Relaxed structures from a DFT study of these cases:
- MoO2Cl2 adsorbed on a full inhibitor layer of butanoic acid (bound by nPrCOOH + OH* → C4H7O2* + H2O; 3.4 per nm²) on amorphous SiO2 with 4.1 OH per nm²
- the reaction O-H* + MoO2Cl2 → O-MoO2Cl* + HCl at a full inhibitor layer of butanoic acid (bound by nPrCOOH + OH* → C4H7O2* + H2O; 3.4 per nm²) on amorphous SiO2 with 4.1 OH per nm²
- the reaction [C4H7O2]* + MoO2Cl2 → Cl* + [C4H7O2]MoO2Cl at a full inhibitor layer of butanoic acid (bound by nPrCOOH + OH* → C4H7O2* + H2O; 3.4 per nm²) on amorphous SiO2 with 4.1 OH per nm²
- MoO2Cl2 adsorbed on a full inhibitor layer of butanoic acid (bound by nPrCOOH + OH* → C4H7O2* + H2O; 3.4 per nm²), less one molecule per cell, on amorphous SiO2 with 4.1 OH per nm²
- the reaction O-H* + MoO2Cl2 → O-MoO2Cl* + HCl at a full inhibitor layer of butanoic acid (bound by nPrCOOH + OH* → C4H7O2* + H2O; 3.4 per nm²), less one molecule per cell, on amorphous SiO2 with 4.1 OH per nm²
- the reaction [C4H7O2]* + MoO2Cl2 → Cl* + [C4H7O2]MoO2Cl at a full inhibitor layer of butanoic acid (bound by nPrCOOH + OH* → C4H7O2* + H2O; 3.4 per nm²), less one molecule per cell, on amorphous SiO2 with 4.1 OH per nm²

They can include metastable forms and reference structures, such as a clean host or a free molecule. Learned potentials proposed many of the starting structures, and made any amorphous part.

A slab (C16Cl2H36MoO66Si29), relaxed in r2SCAN+rVV10 with the first 34 atoms held:
150
Lattice="12.0481 0 0 -0.1842 12.0409 0 0 0 27.5" pbc="T T F"
H 6.495 8.504 6
H 1.397 2.37 6.221
H 5.891 4.253 6.189
H 11.44 11.547 6.235
O 0.269 11.591 6.618
O 0.771 2.226 6.933
O 8.161 3.645 7.092
H 10.633 4.226 7.212
Si 6.606 3.958 7.436
Si 6.571 8.685 7.449
Si 0.771 0.764 7.654
O 7.192 10.182 7.743
H 2.94 4.14 7.884
Si 9.444 3.98 8.027
O 5.941 2.668 8.148
O 7.549 7.546 8.092
O 5.076 8.57 8.086
O 2.237 0.405 8.21
O 6.488 5.182 8.481
O 9.145 0.083 8.704
O 11.695 0.874 8.784
O 9.067 5.368 8.81
O 3.884 10.753 8.875
O 9.703 2.679 8.951
Si 7.654 6.183 8.968
Si 7.948 10.878 9
Si 3.326 0.06 9.347
Si 10.2 1.178 9.301
Si 4.285 9.267 9.312
O 8.806 9.659 9.647
O 2.968 8.441 9.835
O 6.863 11.426 10.101
O 5.329 9.28 10.562
O 2.308 11.819 10.685
Si 3.003 4.294 9.334
O 2.991 5.89 9.476
O 4.472 1.164 9.659
Si 5.357 2.518 9.66
O 4.376 3.748 9.987
O 1.799 3.586 10.16
O 7.3 6.467 10.512
Si 2.85 7.026 10.583
O 6.537 2.632 10.775
O 10.34 1.099 10.905
Si 9.195 9.477 11.218
O 1.415 6.8 11.315
O 10.678 10.002 11.497
O 11.74 3.27 11.584
O 4.138 7.033 11.582
Si 1.31 3.304 11.683
O 9.015 7.963 11.731
Si 7.112 11.494 11.707
O 9.045 3.173 11.756
Si 10.453 2.362 11.928
Si 4.987 8.391 11.924
Si 7.601 2.461 11.983
Si 7.681 7.068 11.952
Si 1.993 0.281 12.135
O 7.927 0.879 12.067
O 8.169 10.36 12.096
O 1.971 1.916 12.23
O 0.299 11.818 12.293
O 6.422 7.941 12.525
O 1.723 4.569 12.651
O 5.866 11.303 12.736
Si 1.193 6.108 12.77
Si 11.423 10.614 12.794
O 4.022 9.235 12.908
O 8.037 5.897 12.985
O 2.756 11.577 13.218
O 0.265 9.371 13.329
O 10.721 1.804 13.416
O 11.73 6.09 13.384
O 7.063 2.846 13.462
O 1.934 7.172 13.765
O 10.332 11.228 13.859
Si 3.349 10.269 13.962
Si 1.142 8.485 14.36
Si 5.856 11.424 14.362
Si 10.222 0.683 14.452
O 9.257 4.193 14.537
Si 8.572 5.641 14.481
O 8.688 1.028 14.816
Si 7.35 1.978 14.82
O 6.143 0.886 14.864
Si 11.281 6.509 14.901
O 9.693 6.764 14.912
O 2.29 9.474 14.904
O 7.143 10.474 14.9
O 4.523 10.766 14.952
O 0.941 0.124 15.161
H 9.696 3.916 15.38
O 7.23 5.897 15.411
O 0.043 7.846 15.381
H 4.762 6.287 15.555
H 2.699 2.022 15.759
H 9.417 9.73 15.828
O 10.996 0.821 15.909
O 11.737 5.329 15.936
C 0.267 0.562 16.063
O 7.244 2.938 16.104
H 4.735 4.638 16.146
H 8.255 8.507 16.203
C 7.486 10.442 16.169
H 2.523 5.724 16.52
C 4.691 5.684 16.463
C 8.587 9.506 16.51
C 2.915 2.049 16.83
O 10.505 3.674 16.793
C 7.239 5.797 16.759
H 7.595 2.584 16.935
H 3.999 2.041 16.953
C 11.266 4.595 16.972
O 6.891 11.163 16.973
H 2.541 2.998 17.228
C 3.37 5.969 17.165
H 2.494 11.971 17.158
C 0.761 0.855 17.447
O 8.265 5.629 17.377
C 5.882 5.982 17.369
H 3.289 7.025 17.438
C 2.281 0.868 17.556
H 11.01 8.727 17.625
H 5.844 7.03 17.702
H 0.311 1.802 17.766
H 9.784 7.504 17.996
C 9.022 9.527 17.967
H 0.316 0.092 18.098
H 3.277 5.381 18.083
C 10.128 8.513 18.234
H 9.361 10.533 18.23
H 0.854 4.75 18.266
C 11.83 4.986 18.296
H 5.858 5.383 18.283
H 11.786 6.079 18.364
Cl 8.421 1.112 18.508
H 2.555 0.898 18.614
H 8.162 9.291 18.604
Cl 5.312 9.682 18.79
Mo 6.442 11.711 19.041
O 5.354 0.764 19.064
H 10.425 8.533 19.283
H 11.208 3.232 19.368
H 10.074 4.558 19.439
C 11.14 4.318 19.475
O 6.905 11.48 20.637
H 0.762 4.511 20.85
C 11.747 4.761 20.798
H 11.653 5.841 20.932
H 11.25 4.277 21.64

A slab (C16H36O64Si29), relaxed in r2SCAN+rVV10 with the first 34 atoms held:
145
Lattice="12.0481 0 0 -0.1842 12.0409 0 0 0 30" pbc="T T F"
H 6.495 8.504 6
H 1.397 2.37 6.221
H 5.891 4.253 6.189
H 11.44 11.547 6.236
O 0.269 11.591 6.618
O 0.771 2.226 6.933
O 8.161 3.645 7.092
H 10.633 4.226 7.212
Si 6.606 3.958 7.436
Si 6.571 8.685 7.449
Si 0.771 0.764 7.654
O 7.192 10.182 7.744
H 2.94 4.14 7.884
Si 9.444 3.98 8.027
O 5.941 2.668 8.148
O 7.549 7.546 8.092
O 5.076 8.57 8.086
O 2.237 0.405 8.21
O 6.488 5.182 8.481
O 9.145 0.083 8.704
O 11.695 0.874 8.784
O 9.067 5.368 8.81
O 3.884 10.753 8.875
O 9.703 2.679 8.951
Si 7.654 6.183 8.968
Si 7.948 10.878 9.001
Si 3.326 0.06 9.346
Si 10.2 1.178 9.301
Si 4.285 9.267 9.312
O 8.806 9.659 9.647
O 2.968 8.441 9.835
O 6.863 11.426 10.101
O 5.329 9.28 10.562
O 2.308 11.819 10.685
Si 3.013 4.294 9.33
O 3.019 5.891 9.463
O 4.47 1.162 9.657
Si 5.361 2.512 9.66
O 4.379 3.742 9.99
O 1.801 3.602 10.158
O 7.304 6.462 10.512
Si 2.86 7.022 10.571
O 6.539 2.617 10.774
O 10.338 1.106 10.905
Si 9.187 9.484 11.22
O 1.412 6.788 11.275
O 10.659 10.031 11.512
O 11.731 3.282 11.563
O 4.135 7.033 11.585
Si 1.3 3.31 11.673
O 9.02 7.965 11.729
Si 7.097 11.49 11.716
O 9.029 3.181 11.768
Si 10.443 2.376 11.915
Si 7.687 7.07 11.947
Si 4.988 8.392 11.924
Si 7.59 2.446 11.994
Si 1.988 0.285 12.131
O 7.938 0.869 12.072
O 8.146 10.345 12.094
O 1.962 1.923 12.223
O 0.289 11.839 12.302
O 6.421 7.925 12.524
O 1.702 4.575 12.649
Si 1.176 6.117 12.733
Si 11.393 10.653 12.813
O 5.859 11.312 12.751
O 4.019 9.236 12.9
O 8.067 5.891 12.975
O 2.745 11.584 13.218
O 11.7 6.112 13.327
O 10.712 1.849 13.413
O 0.22 9.4 13.354
O 7.034 2.835 13.461
O 1.902 7.189 13.729
O 10.296 11.287 13.858
Si 3.355 10.277 13.956
Si 1.125 8.503 14.345
Si 5.882 11.4 14.396
Si 10.195 0.74 14.455
Si 8.514 5.674 14.499
O 9.042 4.173 14.728
O 6.13 0.876 14.876
O 8.686 1.118 14.86
Si 7.299 1.996 14.853
Si 11.298 6.502 14.858
O 2.288 9.471 14.886
O 7.164 10.48 14.893
O 9.706 6.701 14.952
O 4.516 10.762 14.952
H 2.606 2.033 15.182
O 0.712 12.013 15.187
O 7.16 6.139 15.338
H 4.603 6.457 15.343
O 0.04 7.832 15.37
H 9.605 4.018 15.529
O 11.809 5.272 15.821
O 11.034 0.931 15.876
H 8.402 8.49 15.942
H 9.459 9.856 15.945
C 0.297 0.628 16.006
C 2.916 2.291 16.197
H 4.005 2.352 16.203
O 7.029 2.844 16.19
C 7.419 10.325 16.223
H 2.519 3.288 16.423
H 4.495 5.051 16.384
C 4.513 6.145 16.386
H 2.359 6.332 16.436
H 7.646 3.503 16.522
C 8.594 9.43 16.468
C 7.013 6.008 16.671
O 10.444 3.918 16.948
H 2.832 0.278 16.955
C 11.367 4.699 16.961
C 3.229 6.693 16.987
H 3.215 7.785 16.957
H 5.834 7.712 17.065
O 6.744 10.849 17.07
C 2.423 1.26 17.205
C 5.744 6.623 17.166
C 0.903 1.17 17.267
O 7.838 5.434 17.348
H 0.437 2.135 17.481
H 10.939 8.557 17.676
H 9.767 7.233 17.756
C 8.879 9.198 17.943
H 1.12 4.704 18.028
H 3.119 6.386 18.031
H 0.576 0.502 18.073
H 2.793 1.509 18.203
C 0.097 5.074 18.177
H 0.195 6.166 18.181
H 5.656 6.393 18.228
C 10.022 8.215 18.163
H 7.971 8.83 18.43
H 9.102 10.157 18.418
H 10.229 8.087 19.228
H 11.477 3.465 19.428
C 11.546 4.555 19.473
H 10.519 4.918 19.558
H 1.344 4.614 20.615
C 0.319 4.988 20.678
H 0.368 6.077 20.749
H 11.933 4.613 21.605

A slab (C16H36O64Si29), relaxed in r2SCAN+rVV10 with the first 34 atoms held:
145
Lattice="12.0481 0 0 -0.1842 12.0409 0 0 0 30" pbc="T T F"
H 6.495 8.504 6
H 1.397 2.37 6.221
H 5.891 4.253 6.189
H 11.44 11.547 6.235
O 0.269 11.591 6.618
O 0.771 2.226 6.933
O 8.161 3.645 7.092
H 10.633 4.226 7.212
Si 6.606 3.958 7.436
Si 6.571 8.685 7.449
Si 0.771 0.764 7.654
O 7.192 10.182 7.744
H 2.94 4.14 7.884
Si 9.444 3.98 8.027
O 5.941 2.668 8.148
O 7.549 7.546 8.092
O 5.076 8.57 8.086
O 2.237 0.405 8.21
O 6.488 5.182 8.481
O 9.145 0.083 8.704
O 11.695 0.874 8.784
O 9.067 5.368 8.81
O 3.884 10.753 8.875
O 9.703 2.679 8.951
Si 7.654 6.183 8.968
Si 7.948 10.878 9.001
Si 3.326 0.06 9.346
Si 10.2 1.178 9.301
Si 4.285 9.267 9.312
O 8.806 9.659 9.647
O 2.968 8.441 9.835
O 6.863 11.426 10.101
O 5.329 9.28 10.562
O 2.308 11.819 10.685
Si 3.01 4.298 9.332
O 3.006 5.893 9.471
O 4.472 1.163 9.658
Si 5.359 2.515 9.662
O 4.381 3.747 9.988
O 1.802 3.601 10.161
O 7.303 6.449 10.518
Si 2.846 7.025 10.58
O 6.535 2.62 10.787
O 10.331 1.107 10.906
Si 9.193 9.468 11.215
O 1.402 6.797 11.291
O 10.672 10.002 11.488
O 11.726 3.283 11.552
O 4.129 7.033 11.587
Si 1.295 3.317 11.676
O 9.012 7.952 11.723
Si 7.11 11.478 11.713
O 9.032 3.177 11.8
Si 10.451 2.371 11.922
Si 4.977 8.394 11.92
Si 7.595 2.435 11.996
Si 7.67 7.071 11.954
Si 1.986 0.294 12.126
O 7.945 0.86 12.065
O 8.166 10.343 12.094
O 1.959 1.93 12.224
O 0.288 11.836 12.255
O 6.413 7.948 12.518
O 1.681 4.582 12.654
Si 1.154 6.124 12.752
Si 11.422 10.633 12.772
O 5.881 11.301 12.759
O 4.005 9.244 12.888
O 8.003 5.922 13.03
O 2.745 11.592 13.211
O 11.683 6.141 13.349
O 0.272 9.397 13.306
O 10.739 1.841 13.417
O 7.042 2.777 13.484
O 1.913 7.183 13.739
O 10.345 11.262 13.84
Si 3.343 10.281 13.947
Si 1.136 8.502 14.339
Si 10.254 0.708 14.445
Si 5.902 11.313 14.399
Si 8.443 5.843 14.577
O 8.737 1.075 14.847
Si 7.336 1.906 14.831
O 8.96 4.356 14.929
Si 11.239 6.574 14.87
O 9.661 6.888 14.865
O 2.284 9.483 14.891
O 7.191 10.429 14.901
O 4.508 10.754 14.945
O 6.194 0.771 14.963
O 0.947 0.101 15.07
O 7.114 6.321 15.436
H 4.537 6.43 15.352
O 0.037 7.879 15.362
H 9.381 9.448 15.671
H 8.718 4.096 15.832
O 11.665 5.283 15.819
O 11.053 0.838 15.904
H 2.923 1.553 15.945
C 0.297 0.449 16.025
O 7.189 2.864 16.136
H 4.522 4.866 16.143
C 7.368 9.91 16.158
H 2.272 5.917 16.27
C 4.436 5.943 16.324
C 8.816 9.823 16.528
C 6.932 6.014 16.748
H 9.142 10.866 16.654
H 6.758 2.48 16.902
C 3.074 6.262 16.925
O 6.443 9.611 16.863
C 3.142 1.364 16.997
H 2.359 11.336 17.01
H 4.204 1.125 17.068
H 2.951 7.339 17.069
C 11.48 5.373 17.163
C 5.575 6.401 17.241
H 5.563 7.494 17.32
C 0.8 0.469 17.434
O 7.801 5.48 17.397
C 2.298 0.217 17.542
H 0.854 3.85 17.494
H 2.962 2.287 17.557
H 11.237 3.338 17.594
H 9.003 7.959 17.58
H 11.245 9.145 17.617
O 11 6.353 17.672
C 9.086 9.027 17.795
H 0.509 1.418 17.889
C 11.924 4.142 17.89
H 2.946 5.781 17.899
H 0.044 11.743 17.97
H 5.467 5.992 18.247
C 10.466 9.325 18.362
H 8.316 9.262 18.533
H 2.541 0.047 18.595
H 10.526 10.368 18.688
H 10.685 8.689 19.219
C 11.948 4.331 19.398
H 0.566 5.165 19.636
H 10.954 4.637 19.731
H 1.339 2.756 19.816
H 11.703 2.248 19.966
C 0.345 3.078 20.138
H 0.388 3.252 21.214

A slab (C16Cl2H36MoO66Si29), relaxed in r2SCAN+rVV10 with the first 34 atoms held:
150
Lattice="12.0481 0 0 -0.1842 12.0409 0 0 0 27.5" pbc="T T F"
H 6.495 8.504 6
H 1.397 2.37 6.221
H 5.891 4.253 6.189
H 11.44 11.547 6.235
O 0.269 11.591 6.618
O 0.771 2.226 6.933
O 8.161 3.645 7.092
H 10.633 4.226 7.212
Si 6.606 3.958 7.436
Si 6.571 8.685 7.449
Si 0.771 0.764 7.654
O 7.192 10.182 7.743
H 2.94 4.14 7.884
Si 9.444 3.98 8.027
O 5.941 2.668 8.148
O 7.549 7.546 8.092
O 5.076 8.57 8.086
O 2.237 0.405 8.21
O 6.488 5.182 8.481
O 9.145 0.083 8.704
O 11.695 0.874 8.784
O 9.067 5.368 8.81
O 3.884 10.753 8.875
O 9.703 2.679 8.951
Si 7.654 6.183 8.968
Si 7.948 10.878 9
Si 3.326 0.06 9.347
Si 10.2 1.178 9.301
Si 4.285 9.267 9.312
O 8.806 9.659 9.647
O 2.968 8.441 9.835
O 6.863 11.426 10.101
O 5.329 9.28 10.562
O 2.308 11.819 10.685
Si 3.007 4.297 9.334
O 3.008 5.892 9.477
O 4.472 1.163 9.659
Si 5.359 2.515 9.663
O 4.376 3.744 9.988
O 1.797 3.604 10.166
O 7.301 6.459 10.515
Si 2.85 7.027 10.583
O 6.531 2.627 10.791
O 10.33 1.095 10.904
Si 9.192 9.472 11.215
O 1.407 6.805 11.295
O 10.681 9.99 11.466
O 11.722 3.267 11.563
O 4.129 7.041 11.594
Si 1.289 3.315 11.681
O 9.01 7.959 11.737
Si 7.106 11.488 11.71
O 9.037 3.167 11.789
Si 10.448 2.352 11.931
Si 4.981 8.399 11.925
Si 7.594 2.444 12
Si 7.671 7.072 11.953
Si 1.987 0.293 12.127
O 7.939 0.869 12.065
O 8.16 10.348 12.091
O 1.962 1.93 12.229
O 0.287 11.841 12.259
O 6.415 7.941 12.526
O 1.659 4.584 12.659
Si 1.142 6.13 12.749
O 5.862 11.334 12.743
Si 11.433 10.617 12.751
O 4.022 9.259 12.895
O 8.012 5.9 13.002
O 2.736 11.596 13.227
O 11.658 6.182 13.315
O 0.309 9.391 13.262
O 10.746 1.793 13.416
O 7.052 2.809 13.489
O 1.898 7.165 13.763
O 10.315 11.209 13.794
Si 3.352 10.286 13.959
Si 1.139 8.509 14.332
Si 10.232 0.646 14.42
Si 5.892 11.373 14.384
Si 8.564 5.663 14.487
O 9.251 4.211 14.568
O 8.721 1.04 14.799
Si 7.359 1.929 14.838
O 6.164 0.839 14.935
Si 11.261 6.577 14.859
O 9.66 6.784 14.933
O 2.305 9.464 14.892
O 7.195 10.533 14.893
O 4.514 10.785 14.953
O 0.675 11.827 15.141
O 0.002 7.921 15.343
H 9.752 3.983 15.37
O 7.205 5.906 15.427
H 4.848 6.824 15.51
H 2.787 1.232 15.765
O 11.822 5.309 15.758
H 9.47 9.695 15.764
O 11.019 0.731 15.879
C 7.374 9.65 15.919
C 0.223 0.268 16.049
H 4.279 5.254 16.056
O 7.318 2.828 16.176
O 6.528 8.857 16.232
C 4.575 6.252 16.397
H 2.517 6.933 16.507
C 8.719 9.815 16.554
C 7.045 5.641 16.709
H 4.12 0.867 16.826
C 3.067 1.163 16.816
H 8.792 10.866 16.866
O 10.025 3.194 17.028
C 11.857 5.394 17.126
C 3.422 6.938 17.117
H 2.249 11.179 17.158
H 2.956 2.157 17.261
H 0.513 3.431 17.309
H 1.756 4.651 17.291
C 5.784 6.139 17.319
H 3.673 7.978 17.334
O 7.915 5.059 17.354
H 9.013 7.846 17.369
C 0.726 0.396 17.455
C 2.223 0.132 17.559
Mo 8.502 2.866 17.703
C 0.772 4.413 17.713
O 11.195 6.201 17.721
H 6.045 7.141 17.683
C 8.983 8.88 17.721
H 11.132 9.152 17.711
H 0.436 1.379 17.836
H 5.037 2.185 17.876
O 8.564 1.217 18.031
H 3.189 6.444 18.065
H -0.032 11.718 18.053
H 5.582 5.524 18.198
H 8.155 8.95 18.432
C 10.296 9.221 18.412
H 2.502 0.114 18.616
H 10.262 10.235 18.819
Cl 5.684 2.667 18.882
C 0.805 4.427 19.232
H 10.501 8.528 19.228
H 2.899 3.891 19.39
H 1.807 2.513 19.502
H 11.885 4.094 19.615
H 0.924 5.459 19.571
C 1.932 3.563 19.779
Cl 8.678 3.666 19.858
H 1.984 3.612 20.867

A slab (C16ClH35MoO66Si29), relaxed in r2SCAN+rVV10 with the first 34 atoms held:
148
Lattice="12.0481 0 0 -0.1842 12.0409 0 0 0 27.5" pbc="T T F"
H 6.495 8.504 6
H 1.397 2.37 6.221
H 5.891 4.253 6.189
H 11.44 11.547 6.235
O 0.269 11.591 6.618
O 0.771 2.226 6.933
O 8.161 3.645 7.092
H 10.633 4.226 7.212
Si 6.606 3.958 7.436
Si 6.571 8.685 7.449
Si 0.771 0.764 7.654
O 7.192 10.182 7.743
H 2.94 4.14 7.884
Si 9.444 3.98 8.027
O 5.941 2.668 8.148
O 7.549 7.546 8.092
O 5.076 8.57 8.086
O 2.237 0.405 8.21
O 6.488 5.182 8.481
O 9.145 0.083 8.704
O 11.695 0.874 8.784
O 9.067 5.368 8.81
O 3.884 10.753 8.875
O 9.703 2.679 8.951
Si 7.654 6.183 8.968
Si 7.948 10.878 9
Si 3.326 0.06 9.347
Si 10.2 1.178 9.301
Si 4.285 9.267 9.312
O 8.806 9.659 9.647
O 2.968 8.441 9.835
O 6.863 11.426 10.101
O 5.329 9.28 10.562
O 2.308 11.819 10.685
Si 3.006 4.298 9.334
O 3 5.893 9.478
O 4.471 1.164 9.659
Si 5.357 2.517 9.66
O 4.378 3.748 9.987
O 1.8 3.6 10.165
O 7.301 6.459 10.514
Si 2.847 7.028 10.586
O 6.533 2.629 10.783
O 10.327 1.096 10.905
Si 9.192 9.475 11.216
O 1.406 6.805 11.303
O 10.678 9.997 11.48
O 11.725 3.271 11.557
O 4.13 7.039 11.591
Si 1.294 3.314 11.681
O 9.011 7.961 11.735
Si 7.103 11.487 11.71
O 9.037 3.171 11.783
Si 10.45 2.358 11.925
Si 7.675 7.071 11.95
Si 4.982 8.397 11.926
Si 7.594 2.449 11.991
Si 1.99 0.291 12.129
O 7.926 0.872 12.076
O 8.164 10.353 12.092
O 1.963 1.928 12.228
O 0.289 11.84 12.266
O 6.417 7.936 12.525
O 1.667 4.581 12.659
O 5.858 11.312 12.736
Si 1.148 6.127 12.758
Si 11.427 10.625 12.767
O 4.019 9.249 12.9
O 8.031 5.893 12.989
O 2.74 11.589 13.222
O 11.669 6.16 13.343
O 0.288 9.394 13.291
O 10.744 1.812 13.413
O 7.054 2.831 13.478
O 1.901 7.171 13.765
O 10.321 11.233 13.816
Si 3.352 10.282 13.962
Si 1.137 8.509 14.344
Si 10.237 0.676 14.432
Si 5.89 11.361 14.377
Si 8.554 5.683 14.489
O 9.222 4.218 14.628
O 8.725 1.077 14.817
Si 7.342 1.931 14.812
O 6.161 0.837 14.896
Si 11.261 6.571 14.879
O 9.66 6.795 14.927
O 2.299 9.47 14.898
O 7.197 10.534 14.895
O 4.516 10.777 14.954
O 0.707 11.937 15.15
H 9.761 4.063 15.417
O 7.177 5.955 15.391
O 0.015 7.905 15.362
H 4.826 6.811 15.541
O 11.773 5.299 15.806
H 9.471 9.687 15.773
O 11.022 0.786 15.889
C 7.375 9.657 15.93
H 2.864 1.362 15.968
C 0.235 0.331 16.066
H 4.288 5.221 16.067
O 7.257 2.832 16.16
O 6.529 8.868 16.251
C 4.572 6.218 16.422
H 2.504 6.862 16.561
C 8.721 9.828 16.561
C 7.063 5.673 16.679
H 8.799 10.884 16.853
C 3.051 1.255 17.038
H 4.112 1.033 17.16
C 11.814 5.434 17.174
C 3.414 6.874 17.163
H 2.256 11.235 17.179
O 7.981 5.115 17.276
C 5.796 6.108 17.326
O 9.931 3.217 17.41
H 0.378 3.45 17.447
H 1.68 4.607 17.391
H 3.648 7.916 17.393
H 9.006 7.872 17.412
C 0.695 0.397 17.489
H 2.851 2.216 17.519
C 2.191 0.152 17.644
Mo 8.321 2.806 17.732
O 11.183 6.288 17.733
H 6.033 7.103 17.727
C 8.981 8.913 17.745
H 11.129 9.188 17.723
C 0.68 4.436 17.808
H 0.376 1.356 17.908
O 8.386 1.148 18.017
H -0.075 11.683 18.026
H 3.199 6.363 18.107
H 5.627 5.456 18.186
C 10.296 9.261 18.428
H 8.154 9.001 18.455
H 2.413 0.052 18.71
H 10.262 10.279 18.826
H 10.507 8.577 19.249
C 0.684 4.517 19.324
H 2.687 3.725 19.603
H 0.926 5.541 19.623
H 1.418 2.506 19.702
H 11.719 4.329 19.69
Cl 7.573 3.486 19.779
C 1.667 3.54 19.952
H 1.668 3.626 21.039

A slab (C16H36O64Si29), relaxed in r2SCAN+rVV10 with the first 34 atoms held:
145
Lattice="12.0481 0 0 -0.1842 12.0409 0 0 0 30" pbc="T T F"
H 6.495 8.504 6
H 1.397 2.37 6.221
H 5.891 4.253 6.189
H 11.44 11.547 6.235
O 0.269 11.591 6.618
O 0.771 2.226 6.933
O 8.161 3.645 7.092
H 10.633 4.226 7.212
Si 6.606 3.958 7.436
Si 6.571 8.685 7.449
Si 0.771 0.764 7.654
O 7.192 10.182 7.744
H 2.94 4.14 7.884
Si 9.444 3.98 8.027
O 5.941 2.668 8.148
O 7.549 7.546 8.092
O 5.076 8.57 8.086
O 2.237 0.405 8.21
O 6.488 5.182 8.481
O 9.145 0.083 8.704
O 11.695 0.874 8.784
O 9.067 5.368 8.81
O 3.884 10.753 8.875
O 9.703 2.679 8.951
Si 7.654 6.183 8.968
Si 7.948 10.878 9.001
Si 3.326 0.06 9.346
Si 10.2 1.178 9.301
Si 4.285 9.267 9.312
O 8.806 9.659 9.647
O 2.968 8.441 9.835
O 6.863 11.426 10.101
O 5.329 9.28 10.562
O 2.308 11.819 10.685
Si 3.009 4.297 9.333
O 2.999 5.892 9.481
O 4.471 1.165 9.658
Si 5.36 2.516 9.662
O 4.38 3.748 9.987
O 1.802 3.594 10.16
O 7.29 6.466 10.507
Si 2.85 7.028 10.586
O 6.533 2.626 10.788
O 10.341 1.101 10.904
Si 9.19 9.473 11.219
O 1.412 6.801 11.313
O 10.671 10 11.5
O 11.733 3.283 11.565
O 4.129 7.043 11.595
Si 1.303 3.311 11.677
O 9.01 7.954 11.724
Si 7.109 11.489 11.712
O 9.04 3.178 11.77
Si 10.452 2.368 11.916
Si 7.67 7.071 11.944
Si 4.985 8.399 11.928
Si 7.6 2.447 11.994
Si 1.989 0.287 12.13
O 7.943 0.871 12.06
O 8.162 10.35 12.094
O 1.961 1.922 12.226
O 0.295 11.825 12.28
O 6.417 7.939 12.523
O 1.705 4.572 12.654
Si 1.185 6.114 12.769
Si 11.421 10.622 12.79
O 5.874 11.319 12.754
O 4.027 9.251 12.91
O 8.011 5.877 12.967
O 2.753 11.592 13.216
O 0.273 9.379 13.31
O 10.729 1.833 13.411
O 11.716 6.104 13.379
O 7.074 2.815 13.483
O 1.925 7.177 13.768
O 10.341 11.248 13.852
Si 3.355 10.291 13.962
Si 1.144 8.503 14.349
Si 10.245 0.697 14.444
Si 5.899 11.374 14.392
Si 8.524 5.707 14.478
O 9.142 4.219 14.7
O 8.721 1.044 14.825
Si 7.358 1.948 14.848
O 9.658 6.814 14.841
O 6.179 0.838 14.923
Si 11.247 6.573 14.873
O 2.293 9.486 14.897
O 7.108 10.395 14.903
O 4.514 10.785 14.963
O 0.94 0.06 15.141
H 9.988 4.159 15.164
H 2.719 2.004 15.352
O 7.15 5.956 15.367
O 0.04 7.873 15.377
H 4.704 6.7 15.552
O 11.049 0.908 15.879
O 11.553 5.301 15.883
C 0.323 0.635 16.007
C 7.511 10.013 16.149
O 7.189 2.794 16.207
O 8.12 8.988 16.286
C 2.997 2.187 16.392
H 4.087 2.201 16.441
H 7.873 3.426 16.452
C 4.851 6.992 16.595
H 5.348 7.967 16.575
H 2.629 3.179 16.671
C 7.114 5.779 16.697
H 2.887 7.872 16.847
H 2.796 0.133 17.017
H 7.703 11.91 17.03
H 5.285 4.98 17.246
C 11.324 5.19 17.244
H 6.11 11.223 17.201
C 0.895 1.1 17.309
C 2.42 1.117 17.312
O 8.097 5.427 17.318
C 5.752 5.974 17.287
H 2.968 6.154 17.27
C 3.51 7.104 17.306
C 7.177 10.977 17.259
H 10.235 7.001 17.397
H 0.47 2.082 17.533
O 11.394 4.105 17.744
H 11.907 7.107 17.891
C 11.016 6.471 17.956
H 0.498 0.422 18.075
H 2.755 1.292 18.338
H 5.887 6.203 18.346
H 3.643 7.369 18.359
H 6.853 8.429 18.464
C 7.542 10.472 18.647
H 8.598 10.188 18.653
C 6.686 9.297 19.103
H 5.623 9.55 19.064
H 7.434 11.304 19.347
H 9.746 5.571 19.415
C 10.582 6.272 19.398
H 9.334 8.035 19.471
H 11.394 5.809 19.965
C 10.169 7.596 20.024
H 10.991 8.316 20.009
H 6.924 9.01 20.128
H 9.854 7.466 21.06
